Relaxed structures from a DFT study of HCN adsorbed on Si-terminated MnP-type RhSi(011) (axes b < a < c)

They can include metastable forms and reference structures, such as a clean host or a free molecule. Learned potentials proposed many of the starting structures, and made any amorphous part.

A slab (CHNRh48Si48), relaxed in rev-vdW-DF2 with the first 48 atoms held:
99
Lattice="13.2151 0 0 -5.5688 11.9845 0 0 0 22.5" pbc="T T F"
Si 12.645 1.027 6
Si 5.431 1.414 6
Si 7.949 4.023 6
Si 0.735 4.41 6
Si 3.253 7.019 6
Si 9.255 7.406 6
Si -1.443 10.016 6
Si 4.559 10.403 6
Rh 10.353 0.718 6.726
Rh 1.421 2.201 6.726
Rh 5.657 3.714 6.726
Rh 9.94 5.197 6.726
Rh 0.961 6.71 6.726
Rh 5.244 8.194 6.726
Rh -3.735 9.707 6.726
Rh 0.548 11.19 6.726
Rh 3.475 0.243 6.992
Rh 7.711 1.756 6.992
Rh -1.221 3.239 6.992
Rh 3.015 4.752 6.992
Rh 7.298 6.235 6.992
Rh -1.681 7.748 6.992
Rh 2.602 9.231 6.992
Rh 6.838 10.744 6.992
Si 3.701 2.543 7.718
Si 9.702 2.93 7.718
Si -0.995 5.539 7.718
Si 5.006 5.926 7.718
Si 7.524 8.535 7.718
Si 0.31 8.922 7.718
Si 2.828 11.531 7.718
Si -4.386 11.918 7.718
Si 0.161 2.173 8.795
Si 6.162 2.559 8.795
Si 8.68 5.169 8.795
Si 1.466 5.556 8.795
Si 3.984 8.165 8.795
Si -3.23 8.552 8.795
Si -0.712 11.161 8.795
Si 5.289 11.548 8.795
Rh 6.848 0.35 9.521
Rh 11.084 1.863 9.521
Rh 2.152 3.346 9.521
Rh 6.388 4.859 9.521
Rh -2.544 6.343 9.521
Rh 1.692 7.856 9.521
Rh 5.975 9.339 9.521
Rh -3.004 10.852 9.521
Rh 4.226 1.392 9.726
Rh 8.441 2.919 9.725
Rh -0.474 4.393 9.732
Rh 3.745 5.915 9.732
Rh 8.046 7.387 9.732
Rh 3.358 10.387 9.715
Rh 7.567 11.908 9.731
Rh -0.937 8.932 9.763
Si 9.122 0.707 10.482
Si 1.93 1.084 10.476
Si 4.43 3.699 10.477
Si 10.448 4.075 10.482
Si -0.267 6.702 10.492
Si 5.752 7.072 10.479
Si 8.243 9.694 10.477
Si 1.076 10.092 10.477
Si -2.43 9.75 11.65
Si 5.654 0.421 11.678
Si 11.697 0.794 11.669
Si 0.914 3.459 11.666
Si 7.012 3.778 11.66
Si 9.432 6.447 11.668
Si 2.302 6.785 11.668
Si 4.725 9.437 11.655
Rh 3.306 0.154 12.246
Rh 7.717 1.567 12.239
Rh 2.409 9.165 12.209
Rh 6.826 10.561 12.25
Rh -1.386 3.156 12.263
Rh 3.016 4.567 12.254
Rh 7.13 6.153 12.261
Rh -1.695 7.547 12.272
Rh 0.713 1.163 12.494
Rh 5.02 2.62 12.487
Rh 9.232 4.151 12.497
Rh 0.322 5.632 12.506
Rh 4.528 7.15 12.493
Rh 8.818 8.621 12.502
Rh -0.263 10.117 12.518
Rh 4.142 11.605 12.483
Si 2.72 2.332 13.022
Si 5.24 4.93 13.037
Si -1.989 5.325 13.049
Si 6.518 8.33 13.043
Si -4.17 10.936 13.038
Si 9.919 1.929 13.06
Si 0.556 7.94 13.083
Si 1.903 11.326 13.245
C -0.025 10.793 14.458
N 1.062 11.302 14.839
H -0.906 10.591 15.095

A slab (CHNRh48Si48), relaxed in rev-vdW-DF2 with the first 48 atoms held:
99
Lattice="13.2151 0 0 -5.5688 11.9845 0 0 0 22.5" pbc="T T F"
Si 12.645 1.027 6
Si 5.431 1.414 6
Si 7.949 4.023 6
Si 0.735 4.41 6
Si 3.253 7.019 6
Si 9.255 7.406 6
Si -1.443 10.016 6
Si 4.559 10.403 6
Rh 10.353 0.718 6.726
Rh 1.421 2.201 6.726
Rh 5.657 3.714 6.726
Rh 9.94 5.197 6.726
Rh 0.961 6.71 6.726
Rh 5.244 8.194 6.726
Rh -3.735 9.707 6.726
Rh 0.548 11.19 6.726
Rh 3.475 0.243 6.992
Rh 7.711 1.756 6.992
Rh -1.221 3.239 6.992
Rh 3.015 4.752 6.992
Rh 7.298 6.235 6.992
Rh -1.681 7.748 6.992
Rh 2.602 9.231 6.992
Rh 6.838 10.744 6.992
Si 3.701 2.543 7.718
Si 9.702 2.93 7.718
Si -0.995 5.539 7.718
Si 5.006 5.926 7.718
Si 7.524 8.535 7.718
Si 0.31 8.922 7.718
Si 2.828 11.531 7.718
Si -4.386 11.918 7.718
Si 0.161 2.173 8.795
Si 6.162 2.559 8.795
Si 8.68 5.169 8.795
Si 1.466 5.556 8.795
Si 3.984 8.165 8.795
Si -3.23 8.552 8.795
Si -0.712 11.161 8.795
Si 5.289 11.548 8.795
Rh 6.848 0.35 9.521
Rh 11.084 1.863 9.521
Rh 2.152 3.346 9.521
Rh 6.388 4.859 9.521
Rh -2.544 6.343 9.521
Rh 1.692 7.856 9.521
Rh 5.975 9.339 9.521
Rh -3.004 10.852 9.521
Rh 4.224 1.393 9.73
Rh 8.443 2.919 9.733
Rh -0.473 4.391 9.734
Rh 3.746 5.918 9.732
Rh 8.046 7.382 9.723
Rh -0.951 8.912 9.732
Rh 3.356 10.383 9.727
Rh 7.566 11.902 9.761
Si 9.127 0.706 10.477
Si 1.941 1.083 10.471
Si 4.432 3.704 10.486
Si 10.451 4.076 10.486
Si -0.268 6.7 10.48
Si 5.764 7.077 10.481
Si 8.236 9.691 10.474
Si 1.061 10.072 10.473
Si 5.618 0.463 11.664
Si 11.706 0.813 11.659
Si 0.924 3.464 11.666
Si 7.012 3.789 11.669
Si 9.43 6.448 11.658
Si 2.31 6.78 11.661
Si 4.788 9.413 11.667
Si -2.391 9.778 11.664
Rh 2.452 9.154 12.241
Rh 3.319 0.158 12.26
Rh 7.714 1.573 12.257
Rh -1.375 3.17 12.274
Rh 3.021 4.572 12.264
Rh 7.129 6.15 12.258
Rh -1.686 7.573 12.25
Rh 8.802 8.617 12.45
Rh 6.771 10.6 12.373
Rh 0.724 1.16 12.476
Rh 5.022 2.638 12.504
Rh 9.239 4.16 12.505
Rh 0.319 5.641 12.503
Rh 4.537 7.145 12.46
Rh -0.153 10.151 12.491
Rh 4.142 11.628 12.498
Si 9.936 1.95 13.045
Si 2.716 2.338 13.033
Si -1.984 5.346 13.044
Si 0.551 7.945 13.037
Si -4.143 10.917 13.042
Si 1.845 11.322 13.033
Si 5.249 4.947 13.065
Si 6.541 8.264 13.278
C 6.266 10.287 14.39
N 6.252 9.101 14.844
H 6.088 11.182 15.012

A slab (CHNRh48Si48), relaxed in rev-vdW-DF2 with the first 48 atoms held:
99
Lattice="13.2151 0 0 -5.5688 11.9845 0 0 0 22.5" pbc="T T F"
Si 12.645 1.027 6
Si 5.431 1.414 6
Si 7.949 4.023 6
Si 0.735 4.41 6
Si 3.253 7.019 6
Si 9.255 7.406 6
Si -1.443 10.016 6
Si 4.559 10.403 6
Rh 10.353 0.718 6.726
Rh 1.421 2.201 6.726
Rh 5.657 3.714 6.726
Rh 9.94 5.197 6.726
Rh 0.961 6.71 6.726
Rh 5.244 8.194 6.726
Rh -3.735 9.707 6.726
Rh 0.548 11.19 6.726
Rh 3.475 0.243 6.992
Rh 7.711 1.756 6.992
Rh -1.221 3.239 6.992
Rh 3.015 4.752 6.992
Rh 7.298 6.235 6.992
Rh -1.681 7.748 6.992
Rh 2.602 9.231 6.992
Rh 6.838 10.744 6.992
Si 3.701 2.543 7.718
Si 9.702 2.93 7.718
Si -0.995 5.539 7.718
Si 5.006 5.926 7.718
Si 7.524 8.535 7.718
Si 0.31 8.922 7.718
Si 2.828 11.531 7.718
Si -4.386 11.918 7.718
Si 0.161 2.173 8.795
Si 6.162 2.559 8.795
Si 8.68 5.169 8.795
Si 1.466 5.556 8.795
Si 3.984 8.165 8.795
Si -3.23 8.552 8.795
Si -0.712 11.161 8.795
Si 5.289 11.548 8.795
Rh 6.848 0.35 9.521
Rh 11.084 1.863 9.521
Rh 2.152 3.346 9.521
Rh 6.388 4.859 9.521
Rh -2.544 6.343 9.521
Rh 1.692 7.856 9.521
Rh 5.975 9.339 9.521
Rh -3.004 10.852 9.521
Rh 4.227 1.394 9.737
Rh 8.448 2.925 9.743
Rh -0.467 4.391 9.737
Rh 3.74 5.919 9.73
Rh 8.047 7.385 9.733
Rh -0.951 8.926 9.685
Rh 3.339 10.375 9.743
Rh 7.567 11.913 9.729
Si -0.238 6.713 10.428
Si 9.125 0.706 10.486
Si 1.933 1.076 10.476
Si 4.435 3.708 10.476
Si 10.446 4.083 10.538
Si 5.748 7.076 10.475
Si 8.244 9.699 10.467
Si 1.051 10.049 10.514
Si 0.91 3.411 11.638
Si -2.387 9.785 11.638
Si 5.619 0.438 11.675
Si 11.684 0.807 11.665
Si 7.051 3.795 11.681
Si 9.449 6.426 11.688
Si 2.226 6.788 11.691
Si 4.693 9.445 11.675
Rh -1.712 7.56 12.063
Rh 3.011 4.557 12.241
Rh 6.817 10.563 12.239
Rh 3.31 0.164 12.26
Rh 7.717 1.578 12.27
Rh -1.408 3.145 12.273
Rh 7.133 6.164 12.258
Rh 2.397 9.112 12.303
Rh 0.283 5.541 12.406
Rh 0.708 1.155 12.49
Rh 5.024 2.63 12.485
Rh 4.51 7.143 12.476
Rh 8.825 8.626 12.473
Rh -0.181 10.127 12.519
Rh 4.134 11.629 12.507
Rh 9.278 4.214 12.6
Si 2.716 2.336 13.036
Si 5.239 4.94 13.018
Si 6.511 8.334 13.024
Si -4.163 10.924 13.027
Si 9.939 1.958 13.096
Si 1.829 11.297 13.063
Si -1.956 5.465 13.328
Si 0.366 7.872 13.285
C 0.295 6.367 14.521
N -0.721 5.513 14.615
H 1.179 6.152 15.145
